Relaxed structures from a DFT study of interstitial O in YAl3N4 (Cm)

They can include metastable forms and reference structures, such as a clean host or a free molecule. Learned potentials proposed many of the starting structures, and made any amorphous part.

A periodic cell (Al27N36OY9, charge -2), relaxed in r2SCAN:
73
Lattice="0 -9.8123 0 9.1326 0 5.0285 -8.6343 -4.9061 5.0669" pbc="T T T"
N 0.179 -4.948 1.343
N 0.179 -1.599 1.344
N -0.014 -8.178 1.474
N 2.899 -6.464 1.674
N 2.901 -0.082 1.667
Al 1.852 -8.178 1.937
Al 1.876 -4.915 2.131
Al 1.877 -1.629 2.13
Al -1.316 -4.931 2.45
Al -1.317 -1.613 2.45
Al -1.434 -8.178 2.535
N -1.182 -3.272 3.399
N -1.282 -9.846 3.51
N 4.836 -8.181 3.473
N -1.281 -6.51 3.51
N 4.8 -4.892 3.482
N 4.799 -1.654 3.482
N -4.704 -9.849 3.949
N 1.228 -8.178 3.947
N -4.439 -3.27 3.875
N 1.273 -11.451 3.989
N -4.705 -6.504 3.95
N 1.274 -4.905 3.989
Al -5.604 -11.634 4.424
Al -5.602 -4.722 4.43
Al 0.365 -9.799 4.475
Al -5.54 -8.178 4.453
Al 6.406 -8.179 4.518
Al 0.366 -6.557 4.475
Al 6.401 -4.916 4.488
Al 0.402 -3.272 4.462
Al 6.401 -1.628 4.488
Y 3.196 -8.177 4.911
Y 3.235 -4.916 5.026
Y 3.234 -1.63 5.027
Y -8.486 -14.634 5.071
O -6.673 -13.082 5.087
Y -8.487 -11.536 5.071
Y -2.807 -9.848 5.085
Y -8.582 -8.179 5.088
Y -2.805 -6.513 5.084
Y -2.611 -3.274 5.082
N 3.366 -9.765 6.31
N 3.367 -6.592 6.312
N -2.522 -11.448 6.444
N -2.57 -8.18 6.393
N -2.521 -4.913 6.443
N 3.414 -3.274 6.356
N 0.096 -9.786 6.492
N 0.097 -6.57 6.492
N 6.063 -4.924 6.48
N 0.088 -3.273 6.467
N 6.061 -1.619 6.48
N -5.804 -8.178 6.568
N 5.999 -8.177 6.556
Al 5.033 -9.808 7.124
Al -0.858 -8.178 7.124
Al 5.033 -6.547 7.125
Al 5.141 -3.271 7.081
Al -0.807 -11.432 7.163
Al -0.806 -4.925 7.164
Al 1.873 -9.774 7.42
Al 1.873 -6.581 7.422
Al 1.866 -3.272 7.416
Al -3.992 -11.442 7.572
Al -4.005 -8.179 7.554
Al -3.991 -4.918 7.571
N 1.966 -11.396 8.286
N 1.967 -4.959 8.29
N 1.988 -8.178 8.454
N -1.331 -11.45 9.048
N -1.362 -8.178 9.016
N -1.329 -4.906 9.05

A periodic cell (Al27N36OY9), relaxed in r2SCAN:
73
Lattice="0 -9.8123 0 9.1326 0 5.0285 -8.6343 -4.9061 5.0669" pbc="T T T"
N 0.068 -8.129 1.329
N 0.069 -1.643 1.335
N 0.131 -4.886 1.384
Al 1.749 -8.089 2.09
Al 1.838 -4.884 2.112
Al 1.752 -1.681 2.09
Al -1.374 -8.145 2.481
Al -1.355 -4.884 2.5
Al -1.376 -1.625 2.482
N -1.223 -9.791 3.439
N 4.716 -4.885 3.427
N 4.813 -8.145 3.464
N -1.278 -6.527 3.499
N -1.275 -3.242 3.5
N 4.815 -1.626 3.466
N -4.697 -13.048 3.896
N 1.26 -11.432 3.942
N 1.258 -8.148 3.942
N -4.699 -6.535 3.896
N -4.62 -9.792 3.968
N 1.249 -4.886 3.972
Al -5.544 -4.885 4.383
Al -5.523 -11.418 4.458
Al 0.381 -9.791 4.463
Al -5.522 -8.167 4.456
Al 6.378 -8.112 4.538
Al 0.36 -6.528 4.501
Al 6.33 -4.888 4.464
Al 0.364 -3.244 4.501
Al 6.383 -1.659 4.537
Y 3.222 -8.174 4.979
Y 3.194 -4.89 5.031
Y 3.223 -1.6 4.979
Y -8.595 -14.702 5.072
Y -2.825 -13.125 5.107
Y -8.617 -11.394 5.061
Y -2.692 -9.793 5.066
Y -8.617 -8.187 5.061
Y -2.826 -6.463 5.107
O -4.67 -4.884 6.24
N 3.38 -6.55 6.326
N 3.381 -3.225 6.326
N -6.196 -14.697 6.381
N -2.554 -11.451 6.392
N 3.355 -9.794 6.358
N -2.552 -8.136 6.394
N -2.206 -4.888 6.384
N 0.206 -13.01 6.519
N -5.825 -11.438 6.542
N 0.102 -9.793 6.497
N 6.027 -8.155 6.517
N -5.824 -8.145 6.541
N 0.206 -6.574 6.518
N 6.029 -4.886 6.497
N 6.026 -1.615 6.516
Al -0.841 -11.438 7.129
Al 5.054 -9.791 7.123
Al -0.839 -8.146 7.13
Al 5.06 -6.53 7.102
Al -0.59 -4.886 7.142
Al 5.062 -3.242 7.103
Al -4.019 -11.435 7.522
Al 1.874 -9.793 7.47
Al -4.018 -8.148 7.523
Al 1.927 -6.563 7.468
Al 1.928 -3.211 7.468
Al -3.455 -4.885 7.704
N 1.955 -4.887 8.389
N 2.007 -11.408 8.476
N 2.006 -8.179 8.477
N -1.435 -14.696 9.019
N -1.397 -11.408 9.012
N -1.399 -8.178 9.013

A periodic cell (Al27N36OY9, charge -1, atomic moments summing to 0.7 μB), relaxed in r2SCAN:
73
Lattice="0 -9.8123 0 9.1326 0 5.0285 -8.6343 -4.9061 5.0669" pbc="T T T"
Y 0.069 -6.554 0.043
N 0.18 -8.226 1.375
N 0.159 -4.907 1.383
N 0.069 -1.626 1.38
Al 1.867 -4.88 2.128
Al 1.834 -1.509 2.06
Al 1.801 -8.139 2.258
N 2.877 -9.695 2.547
Al -1.311 -8.195 2.483
Al -1.362 -4.901 2.455
Al -1.355 -1.63 2.503
Al 4.785 -9.783 2.7
N -1.246 -6.525 3.441
N 4.748 -4.889 3.446
N -1.251 -9.803 3.492
N 4.889 -8.083 3.541
N -1.281 -3.297 3.471
N 4.874 -1.686 3.516
N -4.552 -6.599 3.812
N -4.67 -9.83 3.942
N -4.665 -3.313 3.896
N 1.162 -11.465 3.989
N 1.279 -4.888 3.996
N 1.165 -8.113 4.076
Al -5.555 -5.002 4.064
Al -5.531 -11.481 4.443
Al -5.513 -8.146 4.436
Al 0.346 -9.81 4.525
Al 6.445 -8.153 4.535
Al 0.343 -6.497 4.511
Al 6.373 -4.894 4.465
Al 0.344 -3.264 4.485
Al 6.428 -1.65 4.539
Y 3.208 -8.206 4.937
Y 3.174 -1.593 4.889
Y -8.44 -4.936 5.022
Y -2.774 -13.084 5.083
Y -2.763 -9.802 5.066
Y -8.557 -8.167 5.102
Y -2.733 -6.508 5.072
Y 3.235 -4.893 5.054
O -6.289 -5.444 5.59
N 3.358 -9.818 6.328
N 3.384 -6.604 6.306
N 3.369 -3.178 6.3
N -2.559 -11.431 6.403
N -2.558 -8.164 6.399
N -2.57 -4.887 6.447
N 0.1 -9.802 6.545
N 6.094 -8.207 6.5
N 0.047 -6.54 6.496
N 6.018 -4.902 6.46
N 0.057 -3.239 6.492
N 6.051 -1.626 6.532
N -5.807 -11.469 6.575
N -5.793 -8.162 6.553
Al 5.113 -6.606 7.03
Al 5.057 -9.823 7.095
Al 5.065 -3.225 7.068
Al -0.855 -11.428 7.153
Al -0.859 -8.174 7.156
Al -0.835 -4.888 7.17
Al 1.835 -6.581 7.356
Al 1.84 -3.215 7.364
Al 1.892 -9.806 7.471
Al -4.009 -8.16 7.54
Al -3.995 -11.434 7.558
N 1.944 -4.896 8.153
N 2.005 -8.155 8.441
N 1.993 -11.453 8.458
N -1.335 -11.412 9.039
N -1.341 -8.191 9.039
N -1.35 -4.9 9.044

A periodic cell (Al27N36OY9), relaxed in r2SCAN:
73
Lattice="0 -9.8123 0 9.1326 0 5.0285 -8.6343 -4.9061 5.0669" pbc="T T T"
N -0.04 -8.264 1.276
N -0.042 -4.851 1.274
N 0.113 -1.65 1.368
Al 1.704 -8.176 1.972
Al 1.704 -4.934 1.969
Al 1.839 -1.647 2.059
Al -1.436 -8.206 2.446
Al -1.437 -4.904 2.446
Al -1.399 -1.649 2.437
N -1.264 -6.556 3.42
N 4.659 -1.646 3.413
N -1.292 -9.84 3.45
N 4.735 -8.243 3.481
N 4.734 -4.862 3.48
N -1.296 -3.271 3.451
N 1.252 -8.158 3.825
N 1.254 -4.952 3.822
N -4.698 -6.553 3.929
N 1.296 -1.648 3.922
N -4.538 -9.815 4.02
N -4.529 -3.292 4.027
N 7.007 -6.556 4.124
Al 0.398 -9.783 4.316
Al 0.4 -3.327 4.31
Al 0.363 -6.554 4.387
Al 6.288 -1.649 4.434
Al -5.504 -8.222 4.471
Al -5.501 -4.882 4.47
Al 6.306 -8.288 4.584
Al 6.304 -4.823 4.583
Al -5.129 -11.462 4.866
Y 3.15 -8.199 4.976
Y -2.781 -6.546 4.994
Y 3.151 -4.9 4.977
Y -8.523 -11.465 5.057
Y 3.211 -11.46 5.085
Y -2.518 -12.993 5.299
Y -2.543 -9.912 5.275
O -3.817 -11.455 6.092
N -6.425 -11.462 6.195
N 0.15 -9.673 6.257
N 3.327 -6.551 6.304
N 0.15 -3.435 6.252
N 3.401 -9.789 6.383
N -2.599 -8.163 6.385
N -2.597 -4.938 6.39
N 3.401 -3.312 6.388
N -5.862 -8.207 6.493
N 5.974 -8.201 6.537
N 0.11 -6.553 6.488
N -5.861 -4.9 6.494
N 5.973 -4.905 6.538
N 6.004 -1.647 6.475
Al -0.069 -11.459 6.968
Al -0.864 -8.146 7.098
Al 5.009 -6.553 7.098
Al -0.863 -4.962 7.103
Al 5.071 -9.827 7.187
Al 5.072 -3.28 7.192
Al 1.888 -9.73 7.391
Al 1.883 -3.368 7.392
Al -4.098 -8.187 7.495
Al 1.897 -6.551 7.466
Al -4.098 -4.915 7.497
N -1.738 -11.465 7.633
Al -3.54 -11.457 7.829
N 1.472 -11.454 8.003
N 2.013 -4.906 8.448
N 2.011 -8.194 8.45
N -1.432 -8.165 8.978
N -1.429 -4.945 8.98
Y 0.491 -8.141 10.053
Y 0.495 -4.97 10.053

A periodic cell (Al27N36OY9, charge -1, atomic moments summing to 0.8 μB), relaxed in r2SCAN:
73
Lattice="0 -9.8123 0 9.1326 0 5.0285 -8.6343 -4.9061 5.0669" pbc="T T T"
Y -0.119 -9.684 0.084
Y -0.115 -6.62 0.081
O -1.639 -8.145 0.997
N 0.701 -8.154 1.343
N 0.151 -4.902 1.326
N 0.151 -1.594 1.324
Al 2.281 -8.151 2.139
Al 1.868 -4.894 2.063
Al 1.868 -1.592 2.06
Al -1.313 -4.898 2.457
Al -1.314 -1.595 2.455
Al -0.672 -8.152 2.571
N 4.598 -8.148 3.31
N -1.095 -9.783 3.448
N -1.097 -6.525 3.449
N 4.728 -4.842 3.417
N -1.227 -3.245 3.431
N 4.725 -1.647 3.415
N -4.676 -9.79 3.941
N -4.682 -6.511 3.939
N 1.295 -4.857 3.948
N 1.294 -1.635 3.946
N -4.691 -13.054 3.983
N 1.288 -8.152 3.993
Al 6.322 -4.87 4.432
Al 6.318 -1.616 4.431
Al -5.574 -11.41 4.523
Al 0.46 -9.82 4.545
Al -5.55 -8.152 4.461
Al 6.323 -8.15 4.538
Al 0.454 -6.485 4.546
Al -5.576 -4.889 4.519
Al 0.388 -3.246 4.469
Y -2.75 -13.058 5.04
Y -2.695 -9.774 4.956
Y -2.698 -6.527 4.955
Y 3.215 -4.83 5.007
Y 3.211 -1.655 5.007
Y -8.624 -8.154 5.065
Y 3.248 -8.155 5.093
N -2.536 -11.387 6.316
N -2.584 -8.15 6.336
N 5.343 -8.15 6.304
N -2.536 -4.915 6.317
N 3.196 -9.878 6.366
N 3.192 -6.427 6.363
N 3.323 -3.245 6.42
N 5.998 -11.409 6.513
N -5.667 -11.325 6.531
N 0.075 -9.784 6.528
N -5.836 -8.149 6.5
N 0.074 -6.516 6.53
N -5.662 -4.976 6.525
N 5.999 -4.893 6.513
N 0.098 -3.243 6.509
Al -0.877 -11.414 7.127
Al 4.899 -9.836 7.107
Al -0.894 -8.15 7.127
Al 4.895 -6.462 7.105
Al -0.877 -4.886 7.125
Al 5.028 -3.245 7.15
Al 1.847 -13.056 7.544
Al -3.96 -11.366 7.49
Al 1.789 -9.815 7.526
Al -4.054 -8.152 7.46
Al 1.787 -6.486 7.526
Al -3.959 -4.931 7.492
N 1.918 -11.42 8.549
N 1.976 -8.15 8.465
N 1.913 -4.88 8.55
N -1.512 -11.397 8.933
N -1.513 -4.901 8.932
N -1.418 -8.147 9.003

A periodic cell (Al27N36OY9, charge -2), relaxed in r2SCAN:
73
Lattice="0 -9.8123 0 9.1326 0 5.0285 -8.6343 -4.9061 5.0669" pbc="T T T"
N 0.203 -8.23 1.355
N 0.152 -4.875 1.358
N 0.027 -1.59 1.395
Al 1.846 -1.436 2.018
Al 1.863 -4.874 2.115
Al 1.819 -8.188 2.279
Al -1.379 -4.879 2.426
Al -1.384 -11.428 2.507
Al -1.303 -8.188 2.462
N 2.865 -9.711 2.642
Al 4.715 -9.779 2.665
N -1.252 -6.504 3.398
N 4.768 -4.884 3.429
N -1.281 -9.78 3.491
N 4.92 -8.066 3.506
N -1.325 -3.297 3.469
N 4.891 -1.694 3.493
N -4.511 -6.607 3.754
N -4.697 -9.823 3.911
N -4.707 -3.329 3.88
N 1.101 -11.462 3.985
Al -5.586 -5.052 4.007
N 1.267 -4.873 3.982
N 1.107 -8.085 4.077
Al -5.551 -11.477 4.421
Al -5.527 -8.097 4.419
Al 6.39 -4.883 4.446
Al 0.328 -9.794 4.512
Al 6.454 -8.151 4.507
Al 0.324 -6.474 4.489
Al 0.313 -3.256 4.47
Al 6.429 -1.645 4.526
Y 3.184 -8.235 4.84
Y 3.137 -1.549 4.796
Y -2.801 -9.781 5.045
Y -2.717 -6.505 5.046
Y -8.437 -4.932 4.989
Y 3.237 -4.88 5.026
Y -2.821 -13.086 5.08
Y -8.557 -11.448 5.102
Y -8.511 -8.108 5.099
O -6.392 -5.756 5.386
N 3.385 -6.609 6.249
N 3.35 -9.811 6.284
N 3.357 -3.145 6.25
N -2.561 -11.414 6.373
N -2.552 -8.158 6.384
N -2.59 -4.889 6.432
N 6.01 -4.888 6.425
N 0.094 -9.795 6.534
N 6.105 -8.205 6.466
N 0.025 -6.524 6.469
N 0.035 -3.234 6.473
N 6.035 -1.62 6.529
N -5.817 -11.471 6.574
N -5.784 -8.189 6.555
Al 5.113 -6.608 6.976
Al 5.035 -3.215 7.041
Al -0.857 -11.418 7.128
Al 5.039 -9.815 7.064
Al -0.854 -8.167 7.143
Al -0.855 -4.881 7.154
Al 1.83 -6.578 7.295
Al 1.832 -3.197 7.318
Al 1.894 -9.792 7.439
Al -3.988 -11.427 7.543
Al -4.009 -8.158 7.522
N 1.928 -4.881 8.072
N 1.98 -11.443 8.432
N 2.005 -8.144 8.393
N -1.32 -11.404 9.018
N -1.31 -8.181 9.034
N -1.343 -4.9 9.027

A periodic cell (Al27N36OY9), relaxed in r2SCAN:
73
Lattice="0 -9.8123 0 9.1326 0 5.0285 -8.6343 -4.9061 5.0669" pbc="T T T"
N 0.163 -8.196 1.347
N 0.152 -4.896 1.337
N 0.105 -1.622 1.353
N 2.826 -9.727 2.035
Al 1.853 -4.879 2.087
Al 1.793 -1.625 2.124
Al 1.793 -8.081 2.2
Al -1.33 -8.187 2.446
Al -1.348 -4.896 2.432
Al -1.355 -1.621 2.459
N -1.231 -6.53 3.413
N 4.718 -4.893 3.412
N -1.255 -3.276 3.432
N -1.234 -9.801 3.453
N 4.785 -8.142 3.474
N 4.796 -1.652 3.47
N -4.584 -6.571 3.83
N -4.662 -9.813 3.943
N -4.642 -3.273 3.877
N 1.215 -11.46 3.987
N 1.231 -8.132 4.022
Al -5.515 -4.939 4.037
N 1.268 -4.89 3.956
Al -5.539 -11.46 4.436
Al -5.523 -8.15 4.426
Al 6.338 -4.896 4.433
Al 0.363 -9.803 4.492
Al 6.382 -8.168 4.48
Al 0.361 -6.513 4.478
Al 0.354 -3.268 4.468
Al 6.383 -1.635 4.484
Y -2.751 -13.086 5.044
Y -2.743 -9.809 5.046
Y 3.216 -8.19 4.999
Y -2.725 -6.526 5.032
Y -8.495 -4.911 5.021
Y 3.214 -4.902 5.016
Y 3.198 -1.611 4.967
Y -8.617 -11.453 5.069
Y -8.607 -8.161 5.061
O -6.199 -5.208 5.683
N 3.376 -6.565 6.326
N 3.365 -3.227 6.324
N -2.579 -11.446 6.383
N 3.351 -9.819 6.36
N -2.577 -8.166 6.377
N -2.564 -4.902 6.395
N 6.025 -4.898 6.448
N -5.823 -11.442 6.535
N 0.088 -9.805 6.513
N 6.059 -8.197 6.472
N -5.822 -8.135 6.531
N 0.059 -6.544 6.473
N 0.064 -3.249 6.476
N 6.042 -1.618 6.489
Al 5.107 -6.579 7.034
Al -0.874 -11.437 7.127
Al 5.058 -9.816 7.1
Al -0.876 -8.174 7.125
Al -0.845 -4.897 7.136
Al 5.083 -3.229 7.052
Al 1.829 -6.572 7.373
Al 1.831 -3.231 7.385
Al -4.034 -11.442 7.517
Al 1.866 -9.809 7.471
Al -4.034 -8.156 7.51
Al -3.898 -4.896 7.643
N 1.945 -4.907 8.227
N 1.991 -8.156 8.438
N 1.979 -11.455 8.45
N -1.399 -11.431 9.001
N -1.392 -8.18 9
N -1.375 -4.898 9.009

A periodic cell (Al54N72OY18, charge -2), relaxed in r2SCAN:
145
Lattice="-6.4205 -3.2708 -10.0826 -5.9223 -11.4476 0.0128 -11.8446 6.5415 0.0256" pbc="T T T"
Y -12.386 -1.654 -10.062
Y -18.311 -9.826 -10.031
Y -18.219 -6.586 -10.046
N -12.208 -13.009 -8.808
N -12.198 -9.848 -8.797
N -12.182 -6.602 -8.778
N -18.081 -1.693 -8.824
N -18.087 1.732 -8.809
N -18.12 -8.205 -8.675
N -9.528 -8.232 -8.673
N -18.111 -4.926 -8.728
N -9.579 -4.88 -8.719
N -15.41 -3.317 -8.679
N -12.205 -3.299 -8.736
N -15.441 -0.006 -8.679
N -12.21 -0.02 -8.711
N -15.473 -9.824 -8.554
N -21.347 -8.17 -8.615
N -15.473 -6.531 -8.567
N -21.322 -4.932 -8.575
N -9.56 -1.653 -8.6
Al -16.349 -1.703 -8.106
Al -10.501 -9.853 -8.042
Al -16.414 -8.194 -7.951
Al -10.469 -6.58 -8.028
Al -22.362 -6.525 -8.016
Al -16.419 -4.914 -7.971
Al -10.502 -3.273 -8.002
Al -10.502 -0.012 -7.983
Al -16.399 1.665 -8.047
Al -7.803 -4.857 -7.804
Al -19.631 -1.691 -7.762
Al -13.66 -9.83 -7.661
Al -13.649 -6.575 -7.656
Al -7.751 -1.622 -7.689
Al -19.608 -8.176 -7.584
Al -19.58 -4.904 -7.604
Al -13.672 -3.308 -7.63
Al -13.692 -0.017 -7.612
N -7.707 -6.527 -7.04
N -13.546 -11.455 -6.656
N -13.519 -8.2 -6.659
N -13.527 -4.943 -6.651
N -19.461 -3.251 -6.666
N -7.657 -3.282 -6.707
N -19.463 -6.541 -6.609
N -13.567 -1.664 -6.635
N -13.596 1.617 -6.609
N -16.863 -1.702 -6.312
N -11.024 -9.843 -6.151
N -5.151 -1.683 -6.175
N -17.016 1.57 -6.199
N -16.98 -8.187 -6.082
N -10.991 -6.568 -6.148
N -16.982 -4.891 -6.112
N -11.04 -3.291 -6.122
Al -17.923 -0.135 -6.053
N -11.074 -0.013 -6.113
Al -6.045 -3.325 -5.677
Al -11.935 -11.466 -5.639
Al -11.898 -8.189 -5.63
Al -17.856 -6.533 -5.581
Al -11.905 -4.951 -5.623
Al -17.862 -3.201 -5.615
Al -11.946 -1.66 -5.612
Al -11.96 1.624 -5.59
Y -9.147 -13.059 -5.061
Y -15.016 -8.192 -5.052
Y -8.947 -6.587 -5.103
Y -15.041 -4.905 -5.054
Y -9.121 -0.041 -5.066
Y -9.088 -9.748 -5.036
Y -9.101 -3.349 -5.036
Y -15.08 -1.621 -5.022
Y -15.136 1.615 -5.014
O -6.877 -7.311 -4.678
N -8.983 -11.414 -3.722
N -14.895 -6.546 -3.714
N -8.937 -4.984 -3.665
N -14.867 -3.276 -3.703
N -8.967 -1.688 -3.723
N -8.98 1.605 -3.733
N -14.879 3.283 -3.72
N -12.267 -8.194 -3.587
N -9.09 -8.154 -3.641
N -18.151 -6.531 -3.564
N -12.212 -4.923 -3.591
N -6.302 -3.328 -3.57
N -12.236 -1.638 -3.587
N -14.943 0.004 -3.641
N -6.319 -0.028 -3.622
N -12.238 1.624 -3.568
N -18.114 -3.273 -3.536
Al -7.272 -7.99 -3.018
Al -13.189 -6.551 -2.964
Al -19.116 -4.863 -2.952
Al -7.259 -1.68 -2.972
Al -7.273 1.615 -2.984
Al -13.182 3.282 -2.954
Al -13.167 -3.288 -2.949
Al -13.217 -0.005 -2.945
Al -7.316 -4.953 -2.745
Al -16.378 -6.545 -2.603
Al -10.444 -4.93 -2.574
Al -16.348 -3.278 -2.58
Al -4.501 -3.273 -2.602
Al -10.464 -1.651 -2.625
Al -4.556 0.004 -2.629
Al -10.459 1.621 -2.62
Al -10.516 -8.176 -2.549
N -6.285 -6.47 -2.337
Al -16.286 0.014 -2.33
N -4.405 -1.626 -1.665
N -10.304 -0.018 -1.657
N -10.434 -9.853 -1.59
N -10.419 -6.528 -1.551
N -16.219 -4.929 -1.616
N -10.359 -3.247 -1.617
N -10.336 3.256 -1.648
N -4.252 -4.791 -1.542
N -16.113 -1.736 -1.519
N -13.768 -6.563 -1.106
N -13.69 -3.324 -1.072
N -7.808 -1.644 -1.097
N -13.744 -0.015 -1.067
N -1.943 0.021 -1.127
N -7.853 1.622 -1.126
N -13.689 3.317 -1.08
N -8.034 -8.216 -1.022
N -8.003 -4.834 -0.934
Al -8.805 -9.826 -0.566
Al -14.631 -4.923 -0.581
Al -2.796 -1.616 -0.634
Al -8.703 -0.026 -0.619
Al -8.729 3.258 -0.627
Al -8.792 -6.546 -0.526
Al -8.767 -3.222 -0.517
Al -14.588 -1.694 -0.499
Al -14.571 1.672 -0.519
Y -6.007 -8.119 -0.204
Y -5.93 -4.971 -0.126
Y -17.757 -4.83 -0.057
Y -11.796 -0.06 -0.053
Y -5.858 -1.669 -0.009
Y -11.786 3.294 0.01

A periodic cell (Al54N72OY18), relaxed in r2SCAN:
145
Lattice="-6.4205 -3.2708 -10.0826 -5.9223 -11.4476 0.0128 -11.8446 6.5415 0.0256" pbc="T T T"
Y -12.187 -11.458 -10.02
Y -18.159 -6.426 -9.91
Y -18.145 -3.374 -9.885
O -19.412 -4.901 -9.08
N -12.351 -13.196 -8.765
N -10.085 -11.45 -8.753
N -12.35 -9.712 -8.769
N -15.305 -6.644 -8.782
N -12.161 -6.54 -8.775
N -15.296 -3.162 -8.764
N -12.166 -3.245 -8.771
N -18.138 -8.111 -8.683
N -18.103 -1.683 -8.665
N -12.234 0.043 -8.746
N -18.142 1.583 -8.724
N -15.522 -9.805 -8.615
N -21.402 -8.172 -8.574
N -9.538 -8.188 -8.595
N -9.534 -4.908 -8.621
N -9.59 -1.629 -8.618
N -15.456 0.008 -8.601
Al -15.591 -4.904 -8.06
Al -10.639 -13.085 -8.019
Al -10.634 -9.815 -8.021
Al -16.416 -8.166 -7.968
Al -10.485 -6.547 -8.023
Al -10.492 -3.277 -8.015
Al -16.378 -1.624 -7.953
Al -10.534 0.008 -7.992
Al -16.44 1.639 -7.98
Al -13.774 -9.814 -7.654
Al -13.611 -6.657 -7.686
Al -13.607 -3.147 -7.672
Al -7.845 -1.66 -7.651
Al -19.651 -8.151 -7.592
Al -7.772 -4.923 -7.636
Al -19.63 -1.656 -7.592
Al -13.703 0.042 -7.629
N -17.29 -4.914 -7.437
Al -19.143 -4.904 -7.332
N -13.902 -4.904 -6.867
N -13.62 -11.449 -6.667
N -13.612 -8.188 -6.624
N -7.65 -6.558 -6.638
N -7.713 -3.298 -6.631
N -13.573 -1.594 -6.632
N -13.569 1.657 -6.623
N -19.48 -6.577 -6.532
N -19.461 -3.225 -6.535
N -11.154 -6.522 -6.155
N -11.174 -3.301 -6.153
N -5.233 -1.647 -6.16
N -11.129 -9.803 -6.142
N -16.972 -8.176 -6.092
N -16.933 -1.623 -6.076
N -11.079 -0.001 -6.123
N -17.008 1.642 -6.115
N -17.23 -4.901 -5.858
Al -12.004 -11.448 -5.647
Al -11.995 -8.189 -5.611
Al -6.028 -6.537 -5.609
Al -11.976 -4.917 -5.578
Al -6.081 -3.282 -5.629
Al -11.972 -1.615 -5.591
Al -11.958 1.636 -5.593
Al -17.927 -6.642 -5.445
Al -17.91 -3.151 -5.441
Y -9.197 -9.817 -5.057
Y -9.183 -6.559 -5.068
Y -9.221 -3.275 -5.051
Y -3.307 -1.628 -5.078
Y -15.065 -8.184 -4.987
Y -15.154 -4.904 -4.982
Y -15.012 -1.617 -4.96
Y -9.154 0 -5.034
Y -15.075 1.642 -5.016
N -8.973 -11.449 -3.717
N -8.963 -8.178 -3.704
N -14.898 -6.531 -3.664
N -8.997 -4.92 -3.735
N -14.86 -3.295 -3.659
N -8.99 -1.65 -3.7
N -14.842 0.034 -3.655
N -8.984 1.619 -3.673
N -14.892 3.295 -3.69
N -12.236 -8.174 -3.59
N -6.285 -6.546 -3.585
N -12.245 -4.922 -3.603
N -6.304 -3.284 -3.592
N -12.224 -1.634 -3.567
N -6.311 -0.001 -3.607
N -12.211 1.657 -3.56
N -18.138 -6.557 -3.469
N -18.131 -3.244 -3.472
Al -7.272 -4.93 -3.014
Al -7.263 -1.647 -2.991
Al -7.259 1.637 -2.976
Al -7.264 -8.163 -2.914
Al -13.193 -6.548 -2.93
Al -19.127 -4.898 -2.922
Al -13.166 -3.282 -2.883
Al -13.155 0.031 -2.876
Al -13.207 3.276 -2.91
Al -10.45 -8.176 -2.596
Al -10.457 -4.917 -2.586
Al -4.522 -3.277 -2.595
Al -10.476 -1.634 -2.583
Al -4.525 0.003 -2.601
Al -10.473 1.635 -2.564
Al -16.361 -6.541 -2.517
Al -16.325 -3.238 -2.504
Al -16.323 -0.017 -2.539
N -10.318 -9.804 -1.617
N -10.34 -6.552 -1.61
N -16.213 -4.894 -1.562
N -4.367 -4.909 -1.613
N -10.375 -3.279 -1.597
N -16.144 -1.62 -1.576
N -4.426 -1.634 -1.618
N -10.36 -0.008 -1.569
N -10.323 3.265 -1.569
N -7.852 -4.935 -1.176
N -7.797 -8.171 -1.056
N -13.741 -6.556 -1.062
N -7.837 -1.641 -1.135
N -1.947 0 -1.106
N -7.798 1.658 -1.129
N -13.764 3.293 -1.051
N -13.628 -3.34 -1.029
N -13.616 0.083 -1.017
Al -8.699 -3.312 -0.68
Al -8.68 0.039 -0.661
Al -8.697 -9.794 -0.567
Al -8.705 -6.563 -0.583
Al -2.813 -1.633 -0.585
Al -8.705 3.273 -0.563
Al -14.607 -4.894 -0.53
Al -14.61 1.629 -0.54
Al -14.48 -1.625 -0.296
Y -5.936 -4.883 -0.081
Y -11.817 -6.472 0.02
Y -5.927 -1.62 -0.018
Y -5.884 1.678 -0.021
Y -11.837 3.205 0.026
Y -11.855 6.475 -0.026
